Relaxed structures: Ni2Al3 with Ag on 1 of 8 Ni sites

The cell and atoms relaxed within their starting symmetry. The learned potential PET-MAD chose the sites of any additives.

The crystal (AgAl12Ni7), relaxed in r2SCAN:
{"group": "Cm", "cell": {"a": 9.83, "b": 8.107, "c": 8.567, "beta": 124.98}, "sites": [["Ag", "2a", 0.4144, 0.5, 0.6674], ["Al", "2a", 0.1497, 0.5, 0.66], ["Al", "2a", 0.1694, 0, 0.6694], ["Al", "2a", 0.3354, 0.5, 0.313], ["Al", "2a", 0.3395, 0, 0.3311], ["Al", "2a", 0.4929, 0.5, 0.0104], ["Al", "2a", 0.4969, 0, 0.0001], ["Al", "4b", 0.1016, 0.2642, 0.8441], ["Al", "4b", 0.2403, 0.2423, 0.4946], ["Al", "4b", 0.4096, 0.245, 0.1686], ["Ni", "2a", 0.0919, 0, 0.3332], ["Ni", "2a", 0.0936, 0.5, 0.3326], ["Ni", "2a", 0.409, 0, 0.6672], ["Ni", "4b", 0.1565, 0.2504, 0.1661], ["Ni", "4b", 0.3456, 0.2499, 0.8343]]}
